Relaxed point defects in Sn3Si4Ge19 (C2)

Each is one defect in a periodic cell, named by the atoms that it adds and removes. Nearby atoms may have rearranged, and its site needn't be the most stable one. Unless it was free, the lattice is the bulk crystal's, which may come from another functional.

One Ge vacancy (Ge56Si12Sn9, charge -1, atomic moments summing to 0.6 μB), relaxed in r2SCAN+rVV10:
77
Lattice="6.3864 -8.5715 0.0005 6.3864 8.5715 0.0005 -1.2764 0 16.6083" pbc="T T T"
Sn 6.366 -2.836 0.024
Sn 6.386 2.896 0.041
Ge 8.397 -4.352 0.651
Ge 2.018 -1.495 0.695
Ge 8.399 1.363 0.667
Si 10.207 -2.857 1.254
Si 10.202 2.874 1.263
Si 3.756 0.042 1.403
Ge 5.684 -7.05 1.99
Ge 5.666 -1.305 2.032
Ge 5.709 4.43 2.049
Ge 7.615 -5.659 2.572
Ge 7.661 0.009 2.571
Ge 7.67 5.819 2.664
Ge 3.218 -4.199 3.095
Ge 9.605 -1.39 3.075
Ge 3.118 1.511 3.319
Si 11.467 -0.027 3.765
Si 5.073 2.862 3.783
Si 4.99 -2.739 3.851
Ge 6.838 -4.237 4.425
Ge 6.898 1.413 4.425
Ge 0.641 -1.236 4.557
Sn 8.981 -2.906 5.108
Sn 8.943 2.869 5.127
Ge 10.906 1.266 5.71
Ge 4.368 -1.367 5.802
Ge 4.605 4.113 5.766
Sn 2.259 0.65 5.927
Ge 6.484 -5.916 6.224
Ge 6.354 5.732 6.322
Ge 6.352 -0.018 6.373
Ge 8.29 -1.349 7.077
Ge 8.285 4.416 7.109
Ge 3.786 2.613 7.518
Ge 3.94 -2.91 7.669
Ge 10.267 -0.029 7.688
Ge 5.867 -4.445 8.19
Ge 5.781 1.403 8.307
Ge 5.752 7.054 8.298
Ge 1.335 -0.089 8.644
Ge 7.659 -2.906 8.862
Ge 7.656 2.854 8.891
Ge 3.22 4.251 9.358
Ge 3.27 -1.385 9.48
Ge 9.623 1.524 9.474
Ge 5.199 -5.763 10.179
Ge 5.17 -0.028 10.242
Ge 5.124 5.614 10.197
Ge 0.63 1.212 10.695
Ge 6.957 -1.617 10.838
Ge 6.948 4.111 10.863
Sn 2.542 2.83 11.436
Sn 2.552 -2.888 11.484
Sn 8.934 -0.024 11.456
Ge 4.613 -4.345 12.147
Ge 4.586 7.071 12.131
Ge 4.575 1.384 12.21
Si 0.049 -0.044 12.717
Si 6.407 -2.877 12.815
Si 6.407 2.832 12.832
Ge 8.277 -4.251 13.497
Ge 1.887 -1.393 13.523
Ge 8.273 1.457 13.511
Ge 3.849 -5.733 14.02
Ge 3.838 5.71 14.029
Ge 3.812 0.011 14.104
Ge 5.824 -7.088 14.531
Ge 5.788 -1.347 14.611
Ge 5.796 4.366 14.61
Si 7.671 -0.004 15.344
Si 1.281 2.852 15.327
Si 1.285 -2.859 15.354
Ge 3.098 -4.363 15.929
Ge 9.48 -1.503 15.931
Ge 3.064 1.379 16.035
Sn -1.265 0.012 16.579

One Ge vacancy (Ge56Si12Sn9, charge -3, atomic moments summing to 0.6 μB), loosely relaxed in r2SCAN+rVV10:
77
Lattice="6.3864 -8.5715 0.0005 6.3864 8.5715 0.0005 -1.2764 0 16.6083" pbc="T T T"
Sn 6.387 -8.559 0.001
Sn 6.38 -2.841 0.014
Sn 6.382 2.88 0.027
Ge 8.399 -4.36 0.667
Ge 2.024 -1.492 0.685
Ge 8.402 1.358 0.679
Si 10.205 -2.854 1.27
Si 3.796 0.039 1.33
Si 10.211 2.864 1.281
Ge 5.697 -7.055 2.021
Ge 5.674 -1.321 2.021
Ge 5.705 4.404 2.041
Ge 7.651 -5.676 2.587
Ge 7.66 0.002 2.584
Ge 7.668 5.776 2.625
Ge 3.225 -4.21 3.104
Ge 9.608 -1.39 3.103
Ge 3.174 1.471 3.222
Si 5.05 -2.795 3.83
Si 11.468 -0.023 3.801
Si 5.069 2.87 3.806
Ge 6.903 1.417 4.441
Ge 6.84 -4.305 4.47
Ge 6.98 7.228 4.507
Sn 8.962 -2.919 5.128
Sn 8.976 2.849 5.15
Sn 2.372 0.407 5.595
Ge 4.421 -1.449 5.77
Ge 10.983 1.296 5.758
Ge 4.552 4.068 5.835
Ge 6.675 -6.001 6.325
Ge 6.338 -0.014 6.389
Ge 6.315 5.721 6.37
Ge 8.281 -1.339 7.096
Ge 8.286 4.431 7.108
Ge 3.577 2.541 7.566
Ge 3.934 -2.885 7.705
Ge 10.278 -0.038 7.697
Ge 5.838 -4.443 8.195
Ge 5.709 1.447 8.291
Ge 5.838 7.145 8.344
Ge 1.359 0.216 8.534
Ge 7.645 -2.912 8.88
Ge 7.636 2.854 8.88
Ge 3.183 -1.279 9.444
Ge 3.238 4.288 9.381
Ge 9.619 1.537 9.472
Ge 5.2 -5.751 10.207
Ge 5.157 -0.022 10.215
Ge 5.127 5.661 10.197
Ge 6.942 -1.602 10.839
Ge 0.593 1.186 10.756
Ge 6.947 4.132 10.856
Sn 2.543 -2.837 11.438
Sn 2.513 2.839 11.435
Sn 8.931 -0.018 11.455
Ge 4.582 -4.313 12.147
Ge 4.573 1.403 12.17
Ge 4.589 7.088 12.162
Si 6.401 -2.87 12.815
Si 0.029 -0.018 12.784
Si 6.404 2.844 12.819
Ge 8.263 -4.251 13.503
Ge 1.881 -1.389 13.519
Ge 8.266 1.467 13.509
Ge 3.835 -5.711 14.024
Ge 3.825 5.712 14.036
Ge 3.825 0.014 14.053
Ge 5.798 -7.068 14.577
Ge 5.79 -1.34 14.604
Ge 5.795 4.368 14.609
Si 7.672 0.002 15.347
Si 1.278 2.857 15.336
Si 1.288 -2.856 15.353
Ge 3.092 -4.364 15.943
Ge 9.476 -1.503 15.943
Ge 3.076 1.364 15.975

One Si vacancy (Ge57Si11Sn9, charge +2), loosely relaxed in r2SCAN+rVV10:
77
Lattice="6.3864 -8.5715 0.0005 6.3864 8.5715 0.0005 -1.2764 0 16.6083" pbc="T T T"
Sn 6.333 2.897 0.119
Ge 8.432 -4.351 0.649
Ge 1.992 -1.499 0.653
Ge 8.396 1.383 0.7
Si 3.852 -0.027 1.246
Si 10.166 -2.797 1.293
Si 10.216 2.878 1.274
Ge 5.71 -7.054 1.995
Ge 5.706 -1.357 2.012
Ge 5.59 4.396 2.178
Ge 7.724 -5.706 2.559
Ge 7.551 0.113 2.625
Ge 7.647 5.701 2.563
Ge 3.217 -4.237 3.101
Ge 9.575 -1.304 3.116
Ge 3.257 1.422 3.098
Si 5.094 -2.874 3.792
Si 11.484 0.026 3.785
Ge 6.941 -4.312 4.41
Ge 6.927 7.142 4.395
Ge 6.643 1.583 4.478
Sn 9.061 -2.945 5.089
Sn 8.885 2.841 5.121
Sn 2.618 -0.008 5.179
Ge 4.802 3.936 5.381
Ge 10.92 1.282 5.748
Ge 4.573 -1.61 5.771
Ge 6.33 -5.709 6.346
Ge 6.358 5.69 6.308
Ge 6.354 -0.015 6.352
Ge 8.34 -1.355 7.065
Ge 1.891 1.577 7.106
Ge 8.28 4.408 7.121
Ge 3.923 2.857 7.59
Ge 3.876 -2.864 7.741
Ge 10.252 0.008 7.716
Ge 5.752 -4.333 8.308
Ge 5.754 1.366 8.307
Ge 5.75 7.097 8.285
Ge 7.629 -2.858 8.873
Ge 1.252 -0.004 8.885
Ge 7.61 2.862 8.907
Ge 3.242 4.411 9.413
Ge 3.208 -1.314 9.513
Ge 9.593 1.552 9.514
Ge 5.147 5.704 10.236
Ge 5.152 -5.724 10.252
Ge 5.142 -0.021 10.263
Ge 0.555 1.273 10.847
Ge 6.95 -1.584 10.855
Ge 6.92 4.131 10.894
Sn 2.558 2.845 11.424
Sn 2.53 -2.873 11.496
Sn 8.909 0.003 11.491
Ge 4.584 -4.308 12.191
Ge 4.574 1.398 12.197
Ge 4.584 7.14 12.18
Si 6.415 -2.871 12.816
Si 0.032 -0.006 12.826
Si 6.379 2.84 12.87
Ge 8.291 -4.235 13.486
Ge 1.875 -1.38 13.53
Ge 8.257 1.482 13.544
Ge 3.827 -5.708 14.045
Ge 3.834 5.729 14.046
Ge 3.838 -0.012 14.05
Ge 5.806 -7.035 14.587
Ge 5.81 -1.347 14.604
Ge 5.778 4.394 14.656
Si 1.312 2.859 15.322
Si 1.295 -2.872 15.355
Si 7.65 0.013 15.367
Ge 3.099 -4.358 15.947
Ge 9.483 -1.477 15.942
Ge 3.107 1.355 15.944
Sn 5.119 -8.547 16.591
Sn 5.122 -2.858 16.606

One Si vacancy (Ge57Si11Sn9, charge -2), loosely relaxed in r2SCAN+rVV10:
77
Lattice="6.3864 -8.5715 0.0005 6.3864 8.5715 0.0005 -1.2764 0 16.6083" pbc="T T T"
Sn 6.377 -2.858 0.024
Sn 12.755 0.004 0.008
Sn 6.286 2.937 0.165
Ge 8.398 -4.355 0.666
Ge 1.99 -1.517 0.684
Ge 8.333 1.396 0.725
Si 10.194 -2.832 1.268
Si 3.76 0.012 1.309
Si 10.192 2.863 1.296
Ge 5.709 -7.044 2.018
Ge 5.663 -1.324 2.006
Ge 5.44 4.257 2.361
Ge 7.536 5.652 2.527
Ge 7.766 -5.786 2.567
Ge 7.538 0.11 2.673
Ge 3.182 -4.208 3.103
Ge 9.54 -1.326 3.097
Ge 3.606 1.698 3.093
Si 5.099 -2.876 3.789
Si 11.472 -0.018 3.782
Ge 6.958 -4.322 4.378
Ge 6.968 7.153 4.39
Ge 6.546 1.649 4.5
Sn 2.655 0.064 4.98
Sn 9.118 -3.004 5.077
Sn 8.866 2.819 5.109
Ge 4.883 3.923 5.402
Ge 4.566 -1.571 5.747
Ge 10.92 1.292 5.729
Ge 6.376 -5.733 6.326
Ge 6.399 -0.027 6.334
Ge 6.385 5.708 6.317
Ge 8.347 -1.383 7.044
Ge 1.958 1.532 7.038
Ge 8.313 4.414 7.108
Ge 3.976 2.865 7.548
Ge 3.902 -2.861 7.708
Ge 10.269 -0.007 7.699
Ge 5.779 -4.338 8.283
Ge 5.77 1.349 8.31
Ge 5.776 7.102 8.275
Ge 7.662 -2.87 8.868
Ge 1.277 0.011 8.851
Ge 7.624 2.865 8.899
Ge 3.264 4.373 9.406
Ge 3.23 -1.322 9.496
Ge 9.6 1.542 9.499
Ge 5.165 -5.729 10.236
Ge 5.149 5.715 10.228
Ge 5.161 -0.022 10.259
Ge 0.571 1.266 10.839
Ge 6.955 -1.597 10.859
Ge 6.923 4.136 10.882
Sn 2.559 2.859 11.432
Sn 2.531 -2.858 11.482
Sn 8.912 0.009 11.497
Ge 4.577 -4.315 12.187
Ge 4.574 1.398 12.203
Ge 4.577 7.126 12.189
Si 6.409 -2.873 12.826
Si 0.02 0.001 12.82
Si 6.367 2.865 12.866
Ge 8.276 -4.241 13.506
Ge 1.869 -1.381 13.531
Ge 8.233 1.493 13.549
Ge 3.817 -5.708 14.056
Ge 3.824 -0.001 14.066
Ge 3.817 5.737 14.057
Ge 5.788 -7.053 14.607
Ge 5.786 -1.348 14.617
Ge 5.749 4.37 14.686
Si 1.289 2.853 15.337
Si 1.259 -2.856 15.358
Si 7.623 0.033 15.382
Ge 3.067 -4.354 15.961
Ge 9.434 -1.47 15.956
Ge 3.082 1.349 15.972

One Si vacancy (Ge57Si11Sn9, charge -4), loosely relaxed in r2SCAN+rVV10:
77
Lattice="6.3864 -8.5715 0.0005 6.3864 8.5715 0.0005 -1.2764 0 16.6083" pbc="T T T"
Sn 6.387 -2.859 0.039
Sn 6.383 8.56 0.031
Sn 6.337 2.932 0.14
Ge 8.407 -4.364 0.704
Ge 2.044 -1.495 0.705
Ge 8.356 1.347 0.707
Si 10.277 -2.909 1.284
Si 3.803 0.059 1.348
Si 10.184 2.853 1.288
Ge 5.701 -7.035 2.025
Ge 5.7 -1.311 2.019
Ge 5.539 4.172 2.356
Ge 7.567 5.657 2.52
Ge 7.753 -5.799 2.601
Ge 7.652 0.049 2.687
Ge 3.196 -4.218 3.108
Ge 9.604 -1.396 3.07
Ge 3.606 1.747 3.15
Si 5.096 -2.866 3.79
Si 11.486 -0.034 3.78
Ge 6.522 1.642 4.323
Ge 6.956 -4.291 4.386
Ge 6.963 7.127 4.41
Sn 2.632 0.071 4.994
Sn 9.104 -2.962 5.136
Sn 8.835 2.769 5.078
Ge 4.747 3.855 5.378
Ge 4.571 -1.544 5.743
Ge 10.92 1.3 5.719
Ge 6.366 -5.724 6.323
Ge 6.397 0.041 6.278
Ge 6.28 5.654 6.306
Ge 8.286 -1.331 7.054
Ge 1.943 1.548 7.063
Ge 8.274 4.408 7.059
Ge 3.924 2.937 7.595
Ge 3.872 -2.86 7.684
Ge 10.259 -0.003 7.692
Ge 5.76 -4.322 8.28
Ge 5.737 1.385 8.267
Ge 5.763 7.097 8.263
Ge 7.644 -2.845 8.879
Ge 1.249 0.011 8.856
Ge 7.621 2.865 8.866
Ge 3.224 -1.311 9.482
Ge 9.599 1.55 9.485
Ge 3.224 4.383 9.47
Ge 5.157 -5.72 10.238
Ge 5.159 0.009 10.237
Ge 5.142 5.722 10.231
Ge 6.932 -1.585 10.861
Ge 0.56 1.272 10.852
Ge 6.926 4.135 10.851
Sn 2.528 -2.853 11.47
Sn 8.918 0.006 11.48
Sn 2.534 2.87 11.479
Ge 4.576 -4.306 12.193
Ge 4.576 1.409 12.195
Ge 4.577 7.119 12.196
Si 6.403 -2.861 12.839
Si 0.012 0.003 12.83
Si 6.391 2.871 12.838
Ge 8.258 -4.242 13.546
Ge 1.876 -1.375 13.526
Ge 8.245 1.485 13.528
Ge 3.822 -5.712 14.057
Ge 3.825 0.014 14.064
Ge 3.831 5.72 14.066
Ge 5.789 -7.059 14.628
Ge 5.784 -1.344 14.625
Ge 5.782 4.354 14.659
Si 1.272 -2.844 15.36
Si 7.656 0.014 15.367
Si 1.286 2.849 15.376
Ge 3.078 -4.352 15.962
Ge 9.451 -1.503 15.967
Ge 3.102 1.356 15.981

One Si vacancy (Ge57Si11Sn9, charge +1, atomic moments summing to 0.6 μB), relaxed in r2SCAN+rVV10:
77
Lattice="6.3864 -8.5715 0.0005 6.3864 8.5715 0.0005 -1.2764 0 16.6083" pbc="T T T"
Sn 6.368 -2.847 0.006
Sn 6.3 2.877 0.125
Ge 8.394 -4.347 0.653
Ge 1.973 -1.531 0.661
Ge 8.366 1.377 0.705
Si 10.152 -2.824 1.303
Si 3.784 -0.024 1.267
Si 10.192 2.867 1.277
Ge 5.692 -7.045 1.994
Ge 5.674 -1.334 2.014
Ge 5.555 4.342 2.213
Ge 7.698 -5.729 2.547
Ge 7.535 0.117 2.646
Ge 7.611 5.676 2.581
Ge 3.36 1.567 3.05
Ge 3.217 -4.229 3.103
Ge 9.564 -1.311 3.115
Si 5.095 -2.862 3.793
Si 11.481 0.015 3.774
Ge 6.943 -4.312 4.395
Ge 6.948 7.164 4.406
Ge 6.744 1.588 4.531
Sn 9.081 -2.972 5.078
Sn 2.634 0.057 5.078
Sn 8.946 2.861 5.15
Ge 4.855 3.924 5.37
Ge 10.954 1.274 5.75
Ge 4.562 -1.572 5.752
Ge 6.359 -5.707 6.343
Ge 6.363 5.694 6.302
Ge 6.376 -0.031 6.361
Ge 8.363 -1.378 7.058
Ge 1.928 1.578 7.074
Ge 8.302 4.434 7.128
Ge 3.947 2.873 7.578
Ge 3.892 -2.844 7.729
Ge 10.27 -0.002 7.712
Ge 5.764 -4.322 8.299
Ge 5.768 1.371 8.304
Ge 5.772 7.09 8.28
Ge 7.648 -2.859 8.878
Ge 1.269 0.005 8.863
Ge 7.628 2.865 8.9
Ge 3.26 4.403 9.416
Ge 3.221 -1.307 9.508
Ge 9.601 1.544 9.511
Ge 5.157 -5.722 10.243
Ge 5.162 5.708 10.24
Ge 5.151 -0.014 10.263
Ge 0.56 1.271 10.836
Ge 6.954 -1.584 10.859
Ge 6.929 4.122 10.893
Sn 2.558 2.852 11.424
Sn 2.531 -2.866 11.49
Sn 8.912 0.006 11.499
Ge 4.579 -4.312 12.189
Ge 4.566 1.394 12.2
Ge 4.58 7.132 12.186
Si 6.407 -2.87 12.818
Si 0.025 -0.006 12.821
Si 6.371 2.837 12.871
Ge 8.275 -4.242 13.49
Ge 1.861 -1.389 13.532
Ge 8.246 1.478 13.556
Ge 3.819 -5.712 14.05
Ge 3.821 -0.013 14.054
Ge 3.817 5.723 14.051
Ge 5.792 -7.047 14.594
Ge 5.79 -1.349 14.606
Ge 5.754 4.377 14.662
Si 1.289 2.859 15.328
Si 1.265 -2.883 15.356
Si 7.636 0.001 15.378
Ge 3.075 -4.362 15.951
Ge 9.466 -1.489 15.954
Ge 3.068 1.335 15.952
Sn 11.489 0.009 16.604

One Si vacancy (Ge57Si11Sn9, charge -1, atomic moments summing to 0.6 μB), loosely relaxed in r2SCAN+rVV10:
77
Lattice="6.3864 -8.5715 0.0005 6.3864 8.5715 0.0005 -1.2764 0 16.6083" pbc="T T T"
Sn 6.359 -2.842 0.018
Sn 12.751 -0.005 0.008
Sn 6.282 2.904 0.112
Ge 8.368 -4.355 0.656
Ge 1.968 -1.543 0.684
Ge 8.33 1.387 0.715
Si 10.149 -2.837 1.274
Si 3.74 0.004 1.296
Si 10.177 2.861 1.29
Ge 5.686 -7.047 2.009
Ge 5.65 -1.31 2.011
Ge 5.446 4.244 2.258
Ge 7.724 -5.78 2.549
Ge 7.543 5.634 2.563
Ge 7.523 0.131 2.674
Ge 3.557 1.731 3.029
Ge 3.192 -4.22 3.111
Ge 9.541 -1.322 3.107
Si 5.093 -2.86 3.791
Si 11.477 -0.013 3.78
Ge 6.95 -4.32 4.372
Ge 6.977 7.162 4.396
Ge 6.642 1.662 4.547
Sn 2.665 0.11 4.975
Sn 9.115 -3.009 5.066
Sn 8.926 2.83 5.141
Ge 4.891 3.911 5.449
Ge 4.563 -1.545 5.74
Ge 10.956 1.282 5.742
Ge 6.386 -5.719 6.332
Ge 6.406 -0.024 6.346
Ge 6.397 5.708 6.323
Ge 8.366 -1.39 7.041
Ge 1.966 1.552 7.046
Ge 8.327 4.426 7.122
Ge 3.975 2.872 7.589
Ge 3.909 -2.839 7.712
Ge 10.281 -0.013 7.704
Ge 5.781 -4.325 8.286
Ge 5.776 1.352 8.314
Ge 5.786 7.097 8.287
Ge 7.667 -2.863 8.871
Ge 1.28 0.015 8.854
Ge 7.636 2.858 8.894
Ge 3.265 4.386 9.429
Ge 3.234 -1.308 9.502
Ge 9.61 1.54 9.5
Ge 5.168 -5.723 10.236
Ge 5.162 5.709 10.241
Ge 5.164 -0.015 10.267
Ge 0.57 1.268 10.839
Ge 6.954 -1.595 10.86
Ge 6.932 4.123 10.879
Sn 2.556 2.858 11.437
Sn 2.53 -2.861 11.483
Sn 8.916 0.005 11.498
Ge 4.577 -4.315 12.188
Ge 4.57 1.399 12.201
Ge 4.576 7.121 12.194
Si 6.405 -2.871 12.827
Si 0.017 -0.004 12.819
Si 6.374 2.849 12.859
Ge 8.264 -4.248 13.505
Ge 1.86 -1.388 13.533
Ge 8.239 1.484 13.556
Ge 3.817 -5.709 14.057
Ge 3.814 -0.002 14.052
Ge 3.81 5.719 14.055
Ge 5.784 -7.059 14.605
Ge 5.777 -1.342 14.61
Ge 5.75 4.364 14.66
Si 1.278 2.851 15.337
Si 1.249 -2.873 15.356
Si 7.624 0.016 15.382
Ge 3.06 -4.357 15.96
Ge 9.438 -1.487 15.954
Ge 3.059 1.331 15.959

One Si vacancy (Ge57Si11Sn9, charge -3, atomic moments summing to 0.6 μB), loosely relaxed in r2SCAN+rVV10:
77
Lattice="6.3864 -8.5715 0.0005 6.3864 8.5715 0.0005 -1.2764 0 16.6083" pbc="T T T"
Sn 6.382 -2.857 0.03
Sn 12.765 -0.005 0.018
Sn 6.31 2.941 0.151
Ge 8.404 -4.357 0.683
Ge 2.021 -1.506 0.695
Ge 8.343 1.377 0.714
Si 10.239 -2.87 1.271
Si 3.781 0.039 1.328
Si 10.189 2.859 1.292
Ge 5.705 -7.04 2.019
Ge 5.679 -1.317 2.01
Ge 5.491 4.215 2.363
Ge 7.553 5.657 2.52
Ge 7.76 -5.793 2.58
Ge 7.593 0.079 2.674
Ge 3.188 -4.213 3.105
Ge 9.576 -1.358 3.079
Ge 3.613 1.728 3.123
Si 5.096 -2.87 3.788
Si 11.482 -0.025 3.78
Ge 6.953 -4.31 4.379
Ge 6.536 1.641 4.42
Ge 6.967 7.139 4.401
Sn 2.643 0.07 4.984
Sn 9.107 -2.985 5.093
Sn 8.85 2.797 5.094
Ge 4.81 3.886 5.402
Ge 4.567 -1.557 5.743
Ge 10.919 1.296 5.723
Ge 6.37 -5.729 6.325
Ge 6.399 0.001 6.309
Ge 6.332 5.68 6.312
Ge 8.322 -1.364 7.045
Ge 1.95 1.538 7.051
Ge 8.293 4.411 7.087
Ge 3.95 2.894 7.581
Ge 3.888 -2.86 7.695
Ge 10.264 -0.005 7.695
Ge 5.769 -4.331 8.282
Ge 5.758 1.361 8.292
Ge 5.769 7.099 8.27
Ge 7.653 -2.858 8.873
Ge 1.263 0.01 8.854
Ge 7.622 2.864 8.886
Ge 3.243 4.375 9.441
Ge 3.227 -1.319 9.489
Ge 9.599 1.544 9.493
Ge 5.159 -5.725 10.237
Ge 5.143 5.718 10.23
Ge 5.159 -0.01 10.252
Ge 0.565 1.268 10.845
Ge 6.945 -1.592 10.86
Ge 6.923 4.136 10.868
Sn 2.528 -2.855 11.477
Sn 8.915 0.007 11.491
Sn 2.546 2.863 11.457
Ge 4.575 -4.311 12.191
Ge 4.576 1.405 12.2
Ge 4.576 7.123 12.193
Si 6.405 -2.867 12.833
Si 0.015 0.002 12.824
Si 6.38 2.87 12.854
Ge 8.265 -4.242 13.525
Ge 1.874 -1.375 13.528
Ge 8.239 1.49 13.539
Ge 3.819 -5.709 14.058
Ge 3.825 0.01 14.065
Ge 3.822 5.729 14.06
Ge 5.788 -7.056 14.616
Ge 5.785 -1.345 14.62
Ge 5.766 4.365 14.673
Si 1.266 -2.847 15.357
Si 7.639 0.025 15.374
Si 1.287 2.852 15.356
Ge 3.071 -4.351 15.961
Ge 9.443 -1.484 15.959
Ge 3.092 1.355 15.977

One interstitial Sn atom (Ge57Si12Sn10, charge +2), loosely relaxed in r2SCAN+rVV10:
79
Lattice="6.3864 -8.5715 0.0005 6.3864 8.5715 0.0005 -1.2764 0 16.6083" pbc="T T T"
Sn 12.74 -0.002 0.002
Ge 8.383 -4.334 0.649
Ge 8.388 1.377 0.642
Ge 1.995 -1.481 0.661
Si 10.184 -2.844 1.247
Si 3.804 0.032 1.192
Si 10.189 2.867 1.237
Ge 5.676 -1.277 1.926
Ge 5.666 -7.041 1.98
Ge 5.669 4.388 1.962
Ge 7.63 -5.705 2.519
Ge 7.654 0.016 2.523
Ge 7.634 5.715 2.526
Ge 3.199 -4.221 3.042
Ge 3.225 1.531 2.987
Ge 9.598 -1.359 3.059
Si 5.079 -2.844 3.64
Si 5.068 2.883 3.74
Si 11.453 0.019 3.756
Ge 6.89 -4.242 4.327
Ge 6.887 1.447 4.344
Ge 6.859 7.108 4.37
Sn 2.543 -0.022 4.938
Sn 8.942 -2.835 5.1
Sn 8.918 2.881 5.088
Ge 4.585 -1.613 5.664
Ge 10.856 1.273 5.712
Ge 4.561 4.182 5.695
Ge 6.058 -5.515 6.24
Ge 6.416 0.028 6.292
Ge 6.32 5.755 6.348
Sn 1.71 1.693 7.041
Ge 8.292 -1.309 7.102
Ge 8.252 4.446 7.056
Ge 3.869 0.097 7.621
Ge 3.819 -2.839 7.74
Ge 10.249 0.031 7.719
Ge 3.966 2.991 7.735
Ge 5.705 -4.267 8.336
Ge 5.694 7.085 8.325
Ge 5.918 1.498 8.353
Ge 7.615 -2.832 8.884
Ge 7.752 2.995 8.944
Ge 1.148 -0.034 9.002
Ge 9.62 1.555 9.52
Ge 3.187 4.435 9.549
Ge 3.146 -1.378 9.664
Ge 5.141 -5.707 10.262
Ge 5.173 0.017 10.304
Ge 5.108 5.732 10.291
Ge 6.947 -1.583 10.869
Ge 0.52 1.3 10.925
Ge 6.884 4.155 10.9
Sn 8.903 0.024 11.496
Sn 2.512 2.863 11.504
Sn 2.488 -2.928 11.641
Ge 4.587 -4.322 12.224
Ge 4.554 1.436 12.219
Ge 4.546 7.146 12.221
Si 6.384 -2.846 12.834
Si -0.025 0.011 12.865
Si 6.38 2.858 12.852
Ge 8.238 -4.214 13.527
Ge 8.241 1.495 13.534
Ge 1.836 -1.336 13.574
Ge 3.809 0.005 14.043
Ge 3.812 -5.72 14.065
Ge 3.803 5.722 14.052
Ge 5.769 -7.044 14.637
Ge 5.775 -1.32 14.598
Ge 5.769 4.396 14.607
Si 7.65 0.007 15.337
Si 1.256 2.878 15.333
Si 1.254 -2.847 15.357
Ge 3.063 -4.337 15.932
Ge 9.445 -1.49 15.935
Ge 3.065 1.392 15.899
Sn 5.088 -2.847 16.58
Sn 5.089 2.866 16.589

One interstitial Sn atom (Ge57Si12Sn10, charge +4), loosely relaxed in r2SCAN+rVV10:
79
Lattice="6.3864 -8.5715 0.0005 6.3864 8.5715 0.0005 -1.2764 0 16.6083" pbc="T T T"
Sn 6.358 -2.85 0
Sn 6.511 2.965 0.101
Sn 12.543 -0.06 0.179
Ge 8.362 -4.341 0.703
Ge 8.404 1.302 0.71
Ge 1.954 -1.695 0.896
Si 10.165 -2.855 1.303
Si 10.163 2.835 1.319
Si 3.833 -0.058 1.371
Ge 5.71 -1.381 2.05
Ge 5.664 -6.992 2.12
Ge 5.596 4.347 2.077
Ge 7.654 -5.704 2.59
Ge 7.638 -0.009 2.609
Ge 7.566 5.571 2.787
Ge 9.581 -1.379 3.11
Ge 3.177 1.483 3.128
Ge 3.216 -4.279 3.168
Si 5.058 -2.879 3.814
Si 11.432 -0.025 3.828
Si 5.049 2.811 3.835
Ge 6.896 -4.285 4.448
Ge 6.882 1.394 4.443
Ge 6.851 7.136 4.52
Sn 2.535 -0.026 5.145
Sn 8.945 -2.858 5.154
Sn 8.928 2.806 5.188
Ge 4.533 -1.567 5.768
Ge 10.929 1.268 5.799
Ge 4.521 4.127 5.764
Ge 6.316 -5.717 6.348
Ge 6.318 -0.007 6.372
Ge 6.307 5.675 6.404
Ge 8.255 -1.299 7.11
Ge 1.87 1.584 7.119
Ge 8.259 4.407 7.13
Ge 3.845 -2.863 7.706
Ge 10.233 -0.019 7.745
Ge 3.848 2.868 7.732
Ge 5.739 -4.295 8.307
Ge 5.721 1.399 8.292
Ge 5.718 7.094 8.322
Ge 1.199 0.005 8.842
Ge 7.611 -2.838 8.891
Ge 7.606 2.849 8.885
Ge 3.199 -1.244 9.473
Ge 9.577 1.553 9.501
Ge 3.193 4.431 9.492
Ge 5.104 -5.7 10.217
Ge 5.146 0.008 10.223
Ge 5.131 5.701 10.251
Ge 6.911 -1.567 10.842
Ge 0.535 1.332 10.796
Ge 6.885 4.105 10.859
Sn 2.53 -2.932 11.313
Sn 2.521 2.867 11.449
Sn 8.894 0.002 11.465
Ge 4.562 1.427 12.139
Ge 4.574 -4.267 12.184
Ge 4.543 7.122 12.165
Si -0.044 0.033 12.709
Si 6.395 -2.831 12.812
Si 6.37 2.836 12.824
Ge 1.919 -1.432 13.431
Ge 8.263 -4.189 13.457
Ge 8.19 1.44 13.512
Ge 3.605 -5.592 14.007
Ge 3.887 0.014 13.994
Ge 3.83 5.723 14.021
Ge 5.64 -6.827 14.437
Ge 5.785 -1.357 14.607
Ge 5.75 4.355 14.578
Si 1.278 2.984 15.315
Si 1.223 -2.947 15.408
Si 7.63 -0.004 15.354
Sn 1.037 0.054 15.47
Ge 9.376 -1.578 15.911
Ge 3.05 -4.355 16.03
Ge 3.247 1.448 15.959
